Relaxed surfaces of TaZnAl (Cmcm)

Miller indices refer to the conventional cell with roughly a = 5.0 Å, b = 8.7 Å, c = 8.3 Å. A slab's termination, or an adsorbate's site, needn't be the most stable one. Unless it was free, the lattice is the bulk crystal's, which may come from another functional.

A (001) slab (8 Al, 8 Ta and 8 Zn atoms), relaxed in r2SCAN with the first 8 atoms held:
24
Lattice="4.9545 0 0 2.4773 4.3544 0 0 0 29.9356" pbc="T T F"
Ta 4.955 2.874 13.161
Al 0 0 13.674
Ta 2.477 1.48 14.187
Al 4.955 1.559 15.749
Zn 3.749 3.659 15.749
Zn 6.16 3.659 15.749
Ta 2.477 1.48 17.311
Al 0 0 17.823
Al 4.955 1.513 7.458
Zn 3.735 3.655 7.499
Zn 6.174 3.655 7.499
Ta 2.477 1.481 9.006
Al 4.955 0.01 9.529
Ta 4.955 2.87 10.073
Zn 1.272 0.697 11.605
Zn 3.682 0.697 11.605
Al 2.477 2.793 11.601
Ta 4.955 2.873 18.335
Zn 1.261 0.688 19.915
Zn 3.694 0.688 19.915
Al 2.477 2.803 19.916
Ta 4.955 2.862 21.369
Al 2.477 4.339 22.226
Ta 2.477 1.455 22.304

A (010) slab (12 Al, 12 Ta and 12 Zn atoms), relaxed in r2SCAN with the first 12 atoms held:
36
Lattice="4.9545 0 0 0 8.2987 0 0 0 27.1783" pbc="T T F"
Zn 1.272 2.075 11.804
Zn 3.683 2.075 11.804
Al 0 0 12.5
Al 0 4.149 12.5
Zn 1.272 6.224 13.195
Zn 3.683 6.224 13.195
Ta 2.477 0.513 13.98
Ta 2.477 3.637 13.98
Al 0 2.075 14.059
Al 2.477 6.224 15.295
Ta 0 4.662 15.374
Ta 0 7.786 15.374
Zn 1.196 2.075 7.505
Zn 3.758 2.075 7.505
Al 2.477 4.182 8.153
Al 2.477 8.266 8.153
Zn 1.227 6.224 8.77
Zn 3.728 6.224 8.77
Ta 0 0.522 9.614
Ta 0 3.628 9.614
Al 2.477 2.075 9.712
Al 0 6.224 10.875
Ta 2.477 4.67 11.058
Ta 2.477 7.778 11.058
Zn 1.208 2.075 16.189
Zn 3.747 2.075 16.189
Al 2.477 0.041 16.861
Al 2.477 4.108 16.861
Zn 1.176 6.224 17.531
Zn 3.778 6.224 17.531
Ta 0 0.48 18.262
Ta 0 3.67 18.262
Al 2.477 2.075 18.789
Ta 2.477 4.843 19.521
Ta 2.477 7.605 19.521
Al 0 6.224 19.867

A (130) slab (20 Al, 20 Ta and 20 Zn atoms), relaxed in r2SCAN:
60
Lattice="8.2987 0 0 0 8.6135 0 0 0 27.4426" pbc="T T F"
Zn 2.075 0.303 7.486
Al 6.224 8.029 7.551
Zn 2.075 2.7 8.368
Zn 6.224 5.678 8.526
Al 0.022 4.183 8.656
Al 4.127 4.183 8.656
Ta 0.453 7.132 8.835
Ta 3.696 7.132 8.835
Ta 4.622 1.261 8.86
Ta 7.826 1.261 8.86
Zn 2.075 4.948 9.813
Al 2.075 0.707 9.89
Al 6.224 3.411 9.923
Zn 6.224 7.686 10
Ta 0.515 2.741 11.2
Ta 3.634 2.741 11.2
Ta 4.663 5.611 11.22
Ta 7.785 5.611 11.22
Zn 2.075 7.023 11.168
Zn 6.224 1.328 11.257
Al 0.005 8.483 11.265
Al 4.144 8.483 11.265
Al 2.075 4.905 12.328
Zn 6.224 3.42 12.433
Zn 2.075 0.621 12.472
Al 6.224 7.7 12.574
Ta 4.669 1.279 13.745
Ta 7.779 1.279 13.745
Zn 2.075 2.705 13.691
Al 0 4.147 13.721
Al 4.149 4.147 13.721
Ta 0.519 7.015 13.698
Ta 3.63 7.015 13.698
Zn 6.224 5.589 13.751
Al 2.075 0.594 14.868
Zn 2.075 4.874 15.01
Zn 6.224 7.673 14.97
Al 6.224 3.389 15.114
Ta 0.514 2.683 16.223
Ta 3.636 2.683 16.223
Ta 4.664 5.553 16.243
Ta 7.784 5.553 16.243
Zn 2.075 6.966 16.186
Al 4.155 8.425 16.178
Al 8.293 8.425 16.178
Zn 6.224 1.271 16.274
Zn 2.075 0.608 17.442
Al 2.075 4.883 17.52
Zn 6.224 3.346 17.63
Al 6.224 7.587 17.553
Ta 4.603 1.162 18.608
Ta 7.846 1.162 18.608
Ta 0.473 7.033 18.583
Ta 3.676 7.033 18.583
Al 4.172 4.111 18.787
Al 8.277 4.111 18.787
Zn 2.075 2.616 18.917
Zn 6.224 5.595 19.075
Al 2.075 0.265 19.891
Zn 6.224 7.991 19.957

A (110) slab (12 Al, 12 Ta and 12 Zn atoms), relaxed in r2SCAN:
36
Lattice="5.0097 0 0 0 8.2987 0 0 0 27.8192" pbc="T T F"
Al 4.996 4.07 7.682
Al 1.295 6.302 8.139
Zn 3.792 6.287 8.137
Zn 0 1.802 8.622
Ta 2.504 0.517 9.004
Ta 2.495 3.625 8.952
Zn 2.577 6.219 10.262
Ta 0.071 7.802 10.339
Ta 0.085 4.681 10.393
Al 1.201 2.094 10.911
Zn 3.811 2.1 10.927
Al 2.561 0.022 11.751
Al 2.57 4.162 11.763
Zn 1.335 6.248 12.527
Al 3.922 6.248 12.526
Ta 0.049 0.547 13.169
Zn 2.535 2.092 13.196
Ta 0.052 3.649 13.177
Zn 0.135 6.242 14.623
Ta 2.618 7.799 14.642
Ta 2.621 4.697 14.651
Zn 1.335 2.098 15.292
Al 3.757 2.098 15.293
Al 0.1 0.013 16.057
Al 0.108 4.171 16.068
Al 1.469 6.244 16.908
Zn 3.868 6.25 16.892
Ta 2.585 0.532 17.426
Ta 2.599 3.653 17.48
Zn 0.092 2.07 17.557
Ta 0.166 4.666 18.815
Ta 0.175 7.774 18.867
Zn 2.67 5.951 19.197
Zn 3.888 2.137 19.682
Al 1.375 2.153 19.68
Al 2.683 8.22 20.137

A (100) slab (20 Al, 20 Ta and 20 Zn atoms), relaxed in r2SCAN:
60
Lattice="8.2987 0 0 0 8.7088 0 0 0 27.2204" pbc="T T F"
Zn 2.075 3.966 7.484
Zn 6.224 4.743 7.484
Al 2.075 1.586 8.423
Al 6.224 7.123 8.423
Al 0 0 8.629
Al 4.149 0 8.629
Ta 4.618 2.943 8.786
Ta 7.83 2.943 8.786
Ta 0.469 5.766 8.786
Ta 3.681 5.766 8.786
Zn 6.224 0.726 9.768
Zn 2.075 7.983 9.768
Zn 2.075 3.581 9.91
Zn 6.224 5.127 9.91
Ta 0.514 1.495 11.117
Ta 3.636 1.495 11.117
Al 6.224 2.79 11.123
Al 2.075 5.919 11.123
Ta 4.663 7.214 11.117
Ta 7.785 7.214 11.117
Al 0 4.354 11.178
Al 4.149 4.354 11.178
Zn 6.224 0.671 12.286
Zn 2.075 8.037 12.286
Zn 2.075 3.662 12.423
Zn 6.224 5.047 12.423
Al 0 0 13.61
Al 4.149 0 13.61
Al 2.075 1.552 13.61
Ta 4.669 2.856 13.61
Ta 7.779 2.856 13.61
Ta 0.52 5.852 13.61
Ta 3.629 5.852 13.61
Al 6.224 7.157 13.61
Zn 2.075 3.662 14.797
Zn 6.224 5.047 14.797
Zn 6.224 0.671 14.934
Zn 2.075 8.037 14.934
Al 0 4.354 16.042
Al 4.149 4.354 16.042
Ta 0.514 1.495 16.103
Ta 3.636 1.495 16.103
Al 6.224 2.79 16.097
Al 2.075 5.919 16.097
Ta 4.663 7.214 16.103
Ta 7.785 7.214 16.103
Zn 2.075 3.581 17.311
Zn 6.224 5.127 17.311
Zn 6.224 0.726 17.453
Zn 2.075 7.983 17.453
Ta 4.618 2.943 18.435
Ta 7.83 2.943 18.435
Ta 0.469 5.766 18.435
Ta 3.681 5.766 18.435
Al 0 0 18.592
Al 4.149 0 18.592
Al 2.075 1.586 18.798
Al 6.224 7.123 18.798
Zn 2.075 3.966 19.737
Zn 6.224 4.743 19.737

A (021) slab (24 Al, 24 Ta and 24 Zn atoms), relaxed in r2SCAN with the first 26 atoms held:
72
Lattice="9.6936 0 0 -2.5323 9.58 0 0 0 26.4675" pbc="T T F"
Ta 6.972 1.843 11.306
Ta 5.706 6.633 11.306
Zn 4.096 2.33 11.813
Zn 3.446 4.789 11.813
Zn 2.83 7.12 11.813
Zn 2.18 9.579 11.813
Al 1.683 3.007 12.161
Al 0.416 7.797 12.161
Zn -0.081 1.226 12.51
Zn -0.731 3.684 12.51
Zn -1.347 6.016 12.51
Zn -1.997 8.474 12.51
Ta 6.087 4.171 13.017
Ta 4.821 8.961 13.017
Ta 2.542 0.672 13.71
Al 5.347 1.413 13.672
Ta 1.275 5.462 13.71
Al 4.081 6.203 13.672
Al 7.824 2.068 14.089
Al 6.558 6.858 14.089
Al 0.607 2.723 14.506
Ta 3.413 3.464 14.468
Al -0.659 7.513 14.506
Ta 2.147 8.254 14.468
Ta 8.295 4.755 15.162
Ta 7.029 9.545 15.162
Ta 3.036 8.491 7.745
Zn 0.991 6.641 7.788
Zn 0.334 9.079 7.789
Zn 2.137 1.818 7.931
Zn 1.5 4.271 7.94
Al 0.404 0.062 8.294
Al -0.877 4.938 8.3
Zn 7.55 0.753 8.465
Zn 5.663 7.866 8.465
Zn 7.057 3.061 8.625
Zn 6.367 5.616 8.635
Ta 4.79 1.159 9.223
Ta 3.477 6.153 9.227
Ta -0.056 2.54 9.832
Al 2.723 3.277 9.772
Al 1.389 8.054 9.803
Ta -1.34 7.339 9.881
Al 5.241 3.943 10.208
Al 3.975 8.739 10.272
Al 7.728 4.602 10.625
Al 6.457 9.396 10.596
Ta 2.098 0.547 10.662
Ta 0.831 5.351 10.659
Zn 6.727 0.437 15.691
Zn 6.068 2.942 15.677
Zn 5.474 5.244 15.69
Zn 4.816 7.723 15.71
Al 4.227 1.144 16.005
Al 2.986 5.89 16.007
Zn 0.598 6.553 16.311
Zn -0.046 8.968 16.313
Zn 1.795 1.794 16.468
Zn 1.188 4.12 16.46
Ta 8.58 2.269 16.842
Ta 7.418 7.085 16.901
Ta 3.895 3.602 17.405
Ta 2.551 8.357 17.438
Al 6.641 4.301 17.796
Al 5.325 9.112 17.85
Al 0.714 0.077 18.044
Al -0.587 5.078 18.044
Ta 5.964 1.599 18.084
Ta 4.704 6.339 18.116
Al 3.345 0.816 18.535
Al 2.049 5.725 18.538
Ta 0.036 7.695 18.687

A (131) slab (20 Al, 20 Ta and 20 Zn atoms), relaxed in r2SCAN with the first 21 atoms held:
60
Lattice="8.6135 0 0 4.2748 8.6685 0 0 0 26.8093" pbc="T T F"
Ta 5.856 0.594 11.484
Al 8.741 1.078 11.655
Ta 3.013 1.561 11.827
Zn 3.657 7.401 12.246
Al 7.953 7.425 12.166
Zn 7.293 3.051 12.296
Ta 3.013 4.552 12.73
Al 8.741 5.05 12.854
Ta 5.856 5.548 12.979
Zn 10.19 7.049 13.413
Zn 5.212 2.699 13.463
Al 9.53 2.675 13.543
Ta 5.856 8.539 13.881
Al 4.466 0.354 14.053
Ta 7.352 0.838 14.225
Al 3.678 6.701 14.564
Zn 7.996 6.677 14.644
Zn 3.018 2.328 14.694
Ta 7.352 3.828 15.128
Al 4.466 4.326 15.252
Ta 10.194 4.824 15.377
Zn 8.333 0.15 7.463
Zn 7.162 4.66 7.577
Al 8.724 6.503 7.989
Ta 11.593 6.11 8.142
Ta 5.736 6.94 8.395
Zn 10.2 8.535 8.354
Zn 5.07 4.181 8.474
Al 9.374 4.014 8.559
Ta 1.497 1.265 9.236
Al 4.462 1.739 9.206
Ta 7.299 2.294 9.481
Zn 2.932 3.708 9.744
Zn 7.952 8.119 9.734
Al 12.172 8.184 9.785
Ta 7.258 5.271 10.378
Al 4.377 5.734 10.489
Ta 10.155 6.265 10.565
Zn 9.493 3.467 11.014
Zn 5.858 7.771 11.043
Al 5.185 3.356 11.094
Zn 5.926 6.335 15.797
Zn 9.515 2.02 15.887
Al 5.272 1.922 15.989
Ta 10.225 7.814 16.317
Al 4.442 8.363 16.432
Ta 3.05 0.13 16.611
Zn 3.665 5.944 17.004
Al 8.033 5.971 17.072
Zn 7.339 1.662 17.328
Ta 3.064 3.163 17.415
Al 8.865 3.619 17.717
Ta 5.861 4.151 17.659
Zn 5.059 1.439 18.426
Zn 10.28 5.616 18.399
Al 1.177 1.127 18.475
Ta 5.847 7.087 18.479
Ta 11.666 7.985 18.79
Al 8.754 7.702 18.873
Al 3.996 5.265 19.351

A (101) slab (20 Al, 20 Ta and 20 Zn atoms), relaxed in r2SCAN:
60
Lattice="8.7088 0 0 0 9.6652 0 0 0 25.5351" pbc="T T F"
Al 7.129 4.349 7.548
Zn 3.825 0.287 8.334
Zn 4.977 4.911 8.304
Zn 0.653 5.072 8.328
Al 8.685 2.561 8.438
Zn 7.762 9.583 8.405
Ta 2.939 2.931 8.451
Al 4.478 7.533 8.462
Ta 1.463 7.836 8.451
Ta 5.82 2.202 8.89
Ta 7.282 6.88 8.919
Al 1.559 0.729 9.448
Al 2.811 5.607 9.433
Ta 7.197 4.266 10.443
Ta 5.848 9.095 10.39
Zn 3.645 1.317 10.617
Zn 8.022 1.441 10.622
Al 4.364 3.839 10.648
Zn 0.709 6.142 10.598
Zn 5.051 6.272 10.622
Al 8.698 8.652 10.649
Ta 1.524 3.337 10.842
Ta 2.851 8.18 10.852
Al 5.912 2.03 11.723
Al 7.143 6.867 11.738
Ta 1.466 0.687 12.516
Ta 2.874 5.517 12.481
Zn 8.017 2.637 12.741
Zn 5.038 7.479 12.738
Al 4.354 0.247 12.768
Zn 3.671 2.68 12.797
Al 0 5.08 12.768
Zn 0.692 7.522 12.794
Ta 7.243 9.472 13.019
Ta 5.835 4.642 13.054
Al 1.566 3.292 13.797
Al 2.796 8.129 13.812
Ta 5.857 1.979 14.684
Ta 7.185 6.822 14.693
Al 0.01 1.507 14.886
Zn 3.658 3.887 14.913
Zn 7.999 4.017 14.937
Al 4.345 6.32 14.887
Zn 0.687 8.718 14.913
Zn 5.064 8.843 14.919
Ta 2.861 1.064 15.146
Ta 1.512 5.893 15.092
Al 5.898 4.552 16.102
Al 7.15 9.43 16.088
Ta 1.427 3.279 16.617
Ta 2.889 7.957 16.645
Zn 0.946 0.576 17.13
Ta 7.246 2.323 17.084
Al 4.231 2.626 17.073
Ta 5.77 7.228 17.084
Al 0.024 7.598 17.097
Zn 4.883 0.207 17.201
Zn 8.056 5.087 17.207
Zn 3.732 5.248 17.232
Al 1.58 5.81 17.987

A (023) slab (20 Al, 20 Ta and 20 Zn atoms), relaxed in r2SCAN with the first 24 atoms held:
60
Lattice="4.9545 0 0 2.4773 15.4763 0 0 0 26.0204" pbc="T T F"
Ta 2.477 13.177 10.844
Zn 3.749 10.501 10.994
Zn 6.16 10.501 10.994
Ta 4.955 7.827 11.146
Al 4.955 14.702 11.205
Ta 2.477 6.1 11.264
Zn 1.272 3.427 11.416
Zn 3.683 3.427 11.416
Ta 4.955 0.75 11.566
Al 4.955 12.273 12.12
Al 2.477 8.801 12.372
Al 4.955 5.33 12.625
Ta 2.477 1.377 13.179
Zn 3.683 14.176 13.329
Zn 6.226 14.176 13.329
Al 4.955 2.901 13.54
Ta 2.477 11.502 13.481
Ta 4.955 9.776 13.599
Zn 1.206 7.102 13.751
Zn 3.749 7.102 13.751
Ta 2.477 4.425 13.901
Al 4.955 0.472 14.455
Al 4.955 12.477 14.707
Al 2.477 9.005 14.96
Al 4.955 4.614 7.55
Al 2.477 1.731 7.762
Al 2.477 13.279 7.99
Zn 1.236 6.742 8.452
Zn 3.718 6.742 8.452
Al 2.477 10.925 8.714
Ta 4.955 9.459 8.775
Ta 2.477 4.158 8.926
Zn 3.695 15.219 8.969
Zn 6.214 15.219 8.969
Ta 4.955 2.403 9.051
Ta 4.955 12.468 9.256
Al 2.477 8.497 9.713
Al 4.955 5.161 10.052
Al 2.477 1.622 10.305
Zn 1.285 2.416 15.63
Zn 3.67 2.416 15.63
Ta 4.955 5.023 15.576
Ta 4.955 15.24 15.836
Al 2.477 6.565 15.902
Ta 2.477 13.404 15.989
Zn 3.704 10.768 16.067
Zn 6.205 10.768 16.067
Ta 4.955 8.141 16.213
Al 2.477 4.176 17.03
Al 4.955 0.707 17.143
Al 4.955 12.701 17.367
Ta 2.477 8.8 17.73
Ta 4.955 3.382 17.92
Ta 2.477 1.59 18.033
Zn 1.196 6.258 18.105
Zn 3.759 6.258 18.105
Al 4.955 10.104 18.333
Ta 2.477 11.77 18.302
Zn 3.718 14.499 18.582
Zn 6.191 14.499 18.582
